Relaxed surfaces of Ba2Ti2Fe2As4O (I4/mmm)

Miller indices refer to the conventional cell with roughly a = 4.0 Å, c = 27.3 Å. A slab's termination, or an adsorbate's site, needn't be the most stable one. Unless it was free, the lattice is the bulk crystal's, which may come from another functional.

A (105) slab (24 As, 12 Ba, 12 Fe, 6 O and 12 Ti atoms, net moment 5.2 μB), relaxed in RPBE with the first 28 atoms held:
66
Lattice="8.1611 0 0 -1.9332 17.2868 0 0 0 25.6826" pbc="T T F"
As 0.043 9.101 11.145
As 4.123 9.101 11.145
As 2.062 5.778 11.243
As 6.142 5.778 11.243
Ti 2.126 16.083 11.194
Ti 6.207 16.083 11.194
Ba 0 3.014 11.75
Ba 4.081 3.014 11.75
Fe 0.021 6.838 12.018
Fe 4.102 6.838 12.018
As 2.019 0.255 12.261
As 6.099 0.255 12.261
Ti 0.064 14.879 12.841
O 2.105 14.879 12.841
Ti 4.145 14.879 12.841
O 6.185 14.879 12.841
As 0.043 12.216 13.422
As 4.123 12.216 13.422
Fe 2.04 5.634 13.665
Fe 6.121 5.634 13.665
Ba 2.062 9.458 13.933
Ba 6.142 9.458 13.933
As 0 6.693 14.439
As 4.081 6.693 14.439
As 2.019 3.37 14.538
As 6.099 3.37 14.538
Ti 2.083 13.675 14.488
Ti 6.164 13.675 14.488
As 2.195 8.067 7.846
As 6.272 8.074 7.843
Ti -0.003 1.465 8.276
Ba 0.103 5.524 8.499
Ba 4.181 5.491 8.493
As 2.063 2.593 8.802
As 6.108 2.605 8.813
Fe 0.141 8.823 8.803
Fe 4.221 8.813 8.806
O 6.215 17.259 9.421
O 2.134 17.282 9.56
Ti 2.141 0.033 9.702
Ti 5.993 0.037 9.701
As 0.079 14.643 10.095
As 4.162 14.645 10.095
Fe 2.071 8.018 10.302
Fe 6.149 8.016 10.298
Ba 2.118 12.045 10.607
Ba 6.198 12.047 10.603
Ba 4.025 0.426 15.075
Ba 8.106 0.424 15.08
Fe -0.007 4.456 15.385
Fe 4.072 4.453 15.381
As 0.047 15.112 15.588
As 4.13 15.115 15.587
Ti 0.149 12.434 15.982
Ti 4.001 12.438 15.981
O 2.075 12.476 16.122
O 6.155 12.499 16.261
Fe 6.001 3.648 16.879
Fe 1.921 3.658 16.877
As 0.035 9.866 16.87
As 4.079 9.878 16.88
Ba 6.039 6.947 17.183
Ba 1.961 6.981 17.189
Ti 6.145 11.006 17.406
As -0.13 4.397 17.839
As 3.947 4.404 17.836

A (105) slab with C added as an adsorbate (24 As, 12 Ba, 1 C, 12 Fe, 6 O and 12 Ti atoms, net moment 5.1 μB), relaxed in RPBE with the first 41 atoms held:
67
Lattice="8.1611 0 0 -1.9332 17.2868 0 0 0 25.6826" pbc="T T F"
As 2.195 8.067 6.596
As 6.272 8.074 6.593
Ti -0.003 1.465 7.026
Ba 0.103 5.524 7.249
Ba 4.181 5.491 7.243
As 2.063 2.593 7.552
As 6.108 2.605 7.563
Fe 0.141 8.823 7.553
Fe 4.221 8.813 7.556
O 6.215 17.259 8.171
O 2.134 17.282 8.31
Ti 2.141 0.033 8.452
Ti 5.993 0.037 8.451
As 0.079 14.643 8.845
As 4.162 14.645 8.845
Fe 6.149 8.016 9.048
Fe 2.071 8.018 9.052
Ba 2.118 12.045 9.357
Ba 6.198 12.047 9.353
As 0.043 9.101 9.895
As 4.123 9.101 9.895
Ti 2.126 16.083 9.944
Ti 6.207 16.083 9.944
As 2.062 5.778 9.993
As 6.142 5.778 9.993
Ba 0 3.014 10.5
Ba 4.081 3.014 10.5
Fe 0.021 6.838 10.768
Fe 4.102 6.838 10.768
As 2.019 0.255 11.011
As 6.099 0.255 11.011
Ti 0.064 14.879 11.591
O 2.105 14.879 11.591
Ti 4.145 14.879 11.591
O 6.185 14.879 11.591
As 0.043 12.216 12.172
As 4.123 12.216 12.172
Fe 2.04 5.634 12.415
Fe 6.121 5.634 12.415
Ba 2.062 9.458 12.683
Ba 6.142 9.458 12.683
As 6.063 3.333 13.216
As 4.077 6.696 13.199
As 0.009 6.766 13.159
Ti 2.089 13.73 13.236
As 1.992 3.37 13.252
Ti 6.172 13.716 13.271
Ba 4.026 0.434 13.84
Fe -0.064 4.488 13.914
Ba -0.052 0.469 13.972
Fe 4.049 4.383 14.049
As 0.054 15.122 14.347
As 4.128 15.125 14.347
Ti 0.158 12.422 14.726
Ti 4.004 12.428 14.723
O 2.081 12.467 14.847
O 6.161 12.475 15.004
Fe 6.334 3.575 15.604
As 0.055 9.824 15.625
As 4.08 9.826 15.617
Fe 1.798 3.557 15.654
C -0.065 4.287 15.756
Ba 6.089 6.842 15.837
Ba 1.993 6.875 15.833
Ti 6.149 10.959 16.129
As 4.049 4.187 16.425
As -0.049 2.744 17.028

A (105) slab with C added as an adsorbate (24 As, 12 Ba, 1 C, 12 Fe, 6 O and 12 Ti atoms, net moment 5.6 μB), relaxed in RPBE with the first 41 atoms held:
67
Lattice="8.1611 0 0 -1.9332 17.2868 0 0 0 25.6826" pbc="T T F"
As 2.195 8.067 6.596
As 6.272 8.074 6.593
Ti -0.003 1.465 7.026
Ba 0.103 5.524 7.249
Ba 4.181 5.491 7.243
As 2.063 2.593 7.552
As 6.108 2.605 7.563
Fe 0.141 8.823 7.553
Fe 4.221 8.813 7.556
O 6.215 17.259 8.171
O 2.134 17.282 8.31
Ti 2.141 0.033 8.452
Ti 5.993 0.037 8.451
As 0.079 14.643 8.845
As 4.162 14.645 8.845
Fe 6.149 8.016 9.048
Fe 2.071 8.018 9.052
Ba 2.118 12.045 9.357
Ba 6.198 12.047 9.353
As 0.043 9.101 9.895
As 4.123 9.101 9.895
Ti 2.126 16.083 9.944
Ti 6.207 16.083 9.944
As 2.062 5.778 9.993
As 6.142 5.778 9.993
Ba 0 3.014 10.5
Ba 4.081 3.014 10.5
Fe 0.021 6.838 10.768
Fe 4.102 6.838 10.768
As 2.019 0.255 11.011
As 6.099 0.255 11.011
Ti 0.064 14.879 11.591
O 2.105 14.879 11.591
Ti 4.145 14.879 11.591
O 6.185 14.879 11.591
As 0.043 12.216 12.172
As 4.123 12.216 12.172
Fe 2.04 5.634 12.415
Fe 6.121 5.634 12.415
Ba 2.062 9.458 12.683
Ba 6.142 9.458 12.683
As 2.071 3.335 13.174
As 6.063 3.339 13.182
As -0.003 6.702 13.202
As 4.075 6.694 13.196
Ti 2.089 13.735 13.233
Ti 6.174 13.726 13.27
Ba 4.031 0.421 13.83
Ba -0.046 0.538 13.986
Fe 0.016 4.4 14.084
Fe 4.081 4.389 14.07
As 0.052 15.133 14.343
As 4.133 15.136 14.344
Ti 0.161 12.44 14.724
Ti 4.006 12.453 14.723
O 2.081 12.488 14.851
O 6.163 12.505 15.009
Fe 1.802 3.44 15.537
C -0.081 3.048 15.573
Fe 6.219 3.519 15.575
As 0.046 9.851 15.607
As 4.077 9.885 15.632
Ba 2.034 6.948 15.877
Ba 6.001 6.934 15.873
Ti 6.156 10.999 16.139
As 3.98 4.123 16.442
As -0.073 4.605 16.815

A (105) slab with O added as an adsorbate (24 As, 12 Ba, 12 Fe, 7 O and 12 Ti atoms, net moment 2.8 μB), relaxed in RPBE with the first 41 atoms held:
67
Lattice="8.1611 0 0 -1.9332 17.2868 0 0 0 25.6826" pbc="T T F"
As 2.195 8.067 6.596
As 6.272 8.074 6.593
Ti -0.003 1.465 7.026
Ba 0.103 5.524 7.249
Ba 4.181 5.491 7.243
As 2.063 2.593 7.552
As 6.108 2.605 7.563
Fe 0.141 8.823 7.553
Fe 4.221 8.813 7.556
O 6.215 17.259 8.171
O 2.134 17.282 8.31
Ti 2.141 0.033 8.452
Ti 5.993 0.037 8.451
As 0.079 14.643 8.845
As 4.162 14.645 8.845
Fe 6.149 8.016 9.048
Fe 2.071 8.018 9.052
Ba 2.118 12.045 9.357
Ba 6.198 12.047 9.353
As 0.043 9.101 9.895
As 4.123 9.101 9.895
Ti 2.126 16.083 9.944
Ti 6.207 16.083 9.944
As 2.062 5.778 9.993
As 6.142 5.778 9.993
Ba 0 3.014 10.5
Ba 4.081 3.014 10.5
Fe 0.021 6.838 10.768
Fe 4.102 6.838 10.768
As 2.019 0.255 11.011
As 6.099 0.255 11.011
Ti 0.064 14.879 11.591
O 2.105 14.879 11.591
Ti 4.145 14.879 11.591
O 6.185 14.879 11.591
As 0.043 12.216 12.172
As 4.123 12.216 12.172
Fe 2.04 5.634 12.415
Fe 6.121 5.634 12.415
Ba 2.062 9.458 12.683
Ba 6.142 9.458 12.683
As 2.045 3.323 13.214
As 6.116 3.324 13.215
As 0.002 6.695 13.18
As 4.076 6.736 13.194
Ti 2.009 13.716 13.23
Ti 6.278 13.685 13.269
Ba 4.046 0.444 13.847
Ba 8.105 0.452 13.834
Fe 0.008 4.437 14.074
Fe 4.087 4.456 14.073
As 4.146 15.103 14.315
As 0.047 15.177 14.336
Ti 4.038 12.425 14.702
O 6.167 12.361 14.766
O 2.09 12.563 14.925
As -0.027 9.733 15.307
Ti 0.206 12.559 15.283
Fe 1.928 3.676 15.55
Fe 6.013 3.671 15.554
Ba 6.025 7.004 15.922
As 4.118 10.003 15.877
Ba 1.98 7.026 15.973
Ti 6.347 11.107 16.188
As -0.122 4.414 16.527
As 3.956 4.4 16.526
O -0.538 12.404 16.916

A (105) slab (24 As, 12 Ba, 12 Fe, 6 O and 12 Ti atoms, net moment 5.3 μB), relaxed in RPBE with the first 41 atoms held:
66
Lattice="8.1611 0 0 -1.9332 17.2868 0 0 0 25.6826" pbc="T T F"
As 2.195 8.067 6.596
As 6.272 8.074 6.593
Ti -0.003 1.465 7.026
Ba 0.103 5.524 7.249
Ba 4.181 5.491 7.243
As 2.063 2.593 7.552
As 6.108 2.605 7.563
Fe 0.141 8.823 7.553
Fe 4.221 8.813 7.556
O 6.215 17.259 8.171
O 2.134 17.282 8.31
Ti 2.141 0.033 8.452
Ti 5.993 0.037 8.451
As 0.079 14.643 8.845
As 4.162 14.645 8.845
Fe 6.149 8.016 9.048
Fe 2.071 8.018 9.052
Ba 2.118 12.045 9.357
Ba 6.198 12.047 9.353
As 0.043 9.101 9.895
As 4.123 9.101 9.895
Ti 2.126 16.083 9.944
Ti 6.207 16.083 9.944
As 2.062 5.778 9.993
As 6.142 5.778 9.993
Ba 0 3.014 10.5
Ba 4.081 3.014 10.5
Fe 0.021 6.838 10.768
Fe 4.102 6.838 10.768
As 2.019 0.255 11.011
As 6.099 0.255 11.011
Ti 0.064 14.879 11.591
O 2.105 14.879 11.591
Ti 4.145 14.879 11.591
O 6.185 14.879 11.591
As 0.043 12.216 12.172
As 4.123 12.216 12.172
Fe 2.04 5.634 12.415
Fe 6.121 5.634 12.415
Ba 2.062 9.458 12.683
Ba 6.142 9.458 12.683
As 2.037 3.323 13.196
As 6.115 3.323 13.2
As 0 6.723 13.19
As 4.08 6.724 13.19
Ti 2.089 13.738 13.233
Ti 6.172 13.722 13.268
Ba -0.048 0.448 13.842
Ba 4.031 0.457 13.844
Fe 0.003 4.44 14.062
Fe 4.082 4.439 14.061
As 0.052 15.138 14.343
As 4.131 15.141 14.342
Ti 0.159 12.451 14.724
Ti 4.003 12.457 14.724
O 2.081 12.497 14.854
O 6.159 12.514 15.014
Fe 1.929 3.634 15.533
Fe 6.008 3.629 15.54
As 0.042 9.879 15.624
As 4.081 9.889 15.634
Ba 6.044 6.924 15.92
Ba 1.966 6.956 15.925
Ti 6.149 11.016 16.151
As -0.121 4.347 16.518
As 3.952 4.353 16.517

A (105) slab with CO added as an adsorbate (24 As, 12 Ba, 1 C, 12 Fe, 7 O and 12 Ti atoms, net moment 3.5 μB), relaxed in RPBE with the first 41 atoms held:
68
Lattice="8.1611 0 0 -1.9332 17.2868 0 0 0 25.6826" pbc="T T F"
As 2.195 8.067 6.596
As 6.272 8.074 6.593
Ti -0.003 1.465 7.026
Ba 0.103 5.524 7.249
Ba 4.181 5.491 7.243
As 2.063 2.593 7.552
As 6.108 2.605 7.563
Fe 0.141 8.823 7.553
Fe 4.221 8.813 7.556
O 6.215 17.259 8.171
O 2.134 17.282 8.31
Ti 2.141 0.033 8.452
Ti 5.993 0.037 8.451
As 0.079 14.643 8.845
As 4.162 14.645 8.845
Fe 6.149 8.016 9.048
Fe 2.071 8.018 9.052
Ba 2.118 12.045 9.357
Ba 6.198 12.047 9.353
As 0.043 9.101 9.895
As 4.123 9.101 9.895
Ti 2.126 16.083 9.944
Ti 6.207 16.083 9.944
As 2.062 5.778 9.993
As 6.142 5.778 9.993
Ba 0 3.014 10.5
Ba 4.081 3.014 10.5
Fe 0.021 6.838 10.768
Fe 4.102 6.838 10.768
As 2.019 0.255 11.011
As 6.099 0.255 11.011
Ti 0.064 14.879 11.591
O 2.105 14.879 11.591
Ti 4.145 14.879 11.591
O 6.185 14.879 11.591
As 0.043 12.216 12.172
As 4.123 12.216 12.172
Fe 2.04 5.634 12.415
Fe 6.121 5.634 12.415
Ba 2.062 9.458 12.683
Ba 6.142 9.458 12.683
As 1.992 3.312 13.178
As 6.075 3.357 13.196
As -0.002 6.742 13.187
As 4.083 6.742 13.18
Ti 2.081 13.734 13.231
Ti 6.187 13.717 13.263
Ba 4.073 0.483 14.013
Ba 8.064 0.482 14.035
Fe -0.04 4.47 14.014
Fe 4.04 4.455 13.953
As 0.053 15.14 14.342
As 4.131 15.093 14.316
Ti 0.158 12.436 14.731
Ti 4.003 12.442 14.714
O 2.08 12.48 14.845
O 6.162 12.5 15.008
Fe 6.035 3.398 15.541
Fe 1.94 3.66 15.488
As 0.045 9.862 15.634
As 4.079 9.871 15.632
Ba 1.987 6.944 15.904
Ba 6.073 6.954 15.863
Ti 6.146 11.002 16.148
C 6.059 1.829 16.198
As 4.037 4.348 16.346
As -0.149 4.282 16.411
O 6.08 0.668 16.527
